Relaxed crystal structures

K2Ta3Se6 (P-62m), relaxed in PBE:
{"group": "P-62m", "cell": {"a": 6.133, "c": 8.334}, "sites": [["K", "2c", "1/3", "2/3", 0], ["Ta", "3g", 0.3361, 0, 0.5], ["Se", "6i", 0.6703, 0, 0.3026]]}

Na2Ta3Se6 (P-62m), relaxed in PBE:
{"group": "P-62m", "cell": {"a": 6.081, "c": 7.717}, "sites": [["Na", "2c", "1/3", "2/3", 0], ["Ta", "3g", 0.3332, 0, 0.5], ["Se", "6i", 0.6678, 0, 0.285]]}

La5Pb3Se (P63/mcm), relaxed in PBE:
{"group": "P6_3/mcm", "cell": {"a": 9.758, "c": 7.195}, "sites": [["La", "4d", "1/3", "2/3", 0], ["La", "6g", 0.2492, 0, 0.25], ["Pb", "6g", 0.6055, 0, 0.25], ["Se", "2b", 0, 0, 0]]}

BaTaSe3 (P63/mmc), relaxed in PBE:
{"group": "P6_3/mmc", "cell": {"a": 7.245, "c": 5.897}, "sites": [["Ba", "2d", "1/3", "2/3", 0.75], ["Ta", "2a", 0, 0, 0], ["Se", "6h", 0.1732, 0.3464, 0.25]]}

CsTa3Se6 (P-62m), relaxed in PBE:
{"group": "P-62m", "cell": {"a": 6.065, "c": 9.338}, "sites": [["Cs", "1a", 0, 0, 0], ["Ta", "3g", 0.3308, 0, 0.5], ["Se", "6i", 0.664, 0, 0.3227]]}

CsTa2Se4 (P-6m2), relaxed in PBE:
{"group": "P-6m2", "cell": {"a": 7.049, "c": 9.115}, "sites": [["Cs", "1c", "1/3", "2/3", 0], ["Cs", "1e", "2/3", "1/3", 0], ["Ta", "1f", "2/3", "1/3", 0.5], ["Ta", "3k", 0.1589, 0.8411, 0.5], ["Se", "2g", 0, 0, 0.3098], ["Se", "6n", 0.4989, 0.5011, 0.3221]]}

KTa2Se4 (P-6m2), relaxed in PBE:
{"group": "P-6m2", "cell": {"a": 7.026, "c": 8.465}, "sites": [["K", "1c", "1/3", "2/3", 0], ["K", "1e", "2/3", "1/3", 0], ["Ta", "1f", "2/3", "1/3", 0.5], ["Ta", "3k", 0.1582, 0.8418, 0.5], ["Se", "2g", 0, 0, 0.2945], ["Se", "6n", 0.4988, 0.5012, 0.3078]]}

CsTaSe3 (P63/mmc), relaxed in PBE:
{"group": "P6_3/mmc", "cell": {"a": 7.808, "c": 6.11}, "sites": [["Cs", "2d", "1/3", "2/3", 0.75], ["Ta", "2a", 0, 0, 0], ["Se", "6h", 0.1554, 0.3108, 0.25]]}

BaHfSe3 (P63/mmc), relaxed in PBE:
{"group": "P6_3/mmc", "cell": {"a": 7.224, "c": 6.384}, "sites": [["Ba", "2d", "1/3", "2/3", 0.75], ["Hf", "2a", 0, 0, 0], ["Se", "6h", 0.1718, 0.3436, 0.25]]}

Ta2Se (P4/nmm), relaxed in PBE:
{"group": "P4/nmm", "origin": 2, "cell": {"a": 3.388, "c": 10.631}, "sites": [["Ta", "2c", 0.25, 0.25, 0.0719], ["Ta", "2c", 0.25, 0.25, 0.7746], ["Se", "2c", 0.25, 0.25, 0.3424]]}

RbTa2Se4 (P-6m2), relaxed in PBE:
{"group": "P-6m2", "cell": {"a": 7.038, "c": 8.776}, "sites": [["Rb", "1c", "1/3", "2/3", 0], ["Rb", "1e", "2/3", "1/3", 0], ["Ta", "1f", "2/3", "1/3", 0.5], ["Ta", "3k", 0.1587, 0.8413, 0.5], ["Se", "2g", 0, 0, 0.3023], ["Se", "6n", 0.4989, 0.5011, 0.3149]]}

CsTa3Se6 (P31m), relaxed in PBE:
{"group": "P31m", "cell": {"a": 6.078, "c": 9.801}, "sites": [["Cs", "1a", 0, 0, 0], ["Ta", "3c", 0.3174, 0, 0.4646], ["Se", "1a", 0, 0, 0.6415], ["Se", "2b", "1/3", "2/3", 0.6302], ["Se", "3c", 0.6588, 0, 0.2953]]}

CsTa3Se6 (P-31m), relaxed in PBE:
{"group": "P-31m", "cell": {"a": 6.075, "c": 9.39}, "sites": [["Cs", "1a", 0, 0, 0], ["Ta", "1b", 0, 0, 0.5], ["Ta", "2d", "1/3", "2/3", 0.5], ["Se", "6k", 0.3349, 0, 0.3232]]}
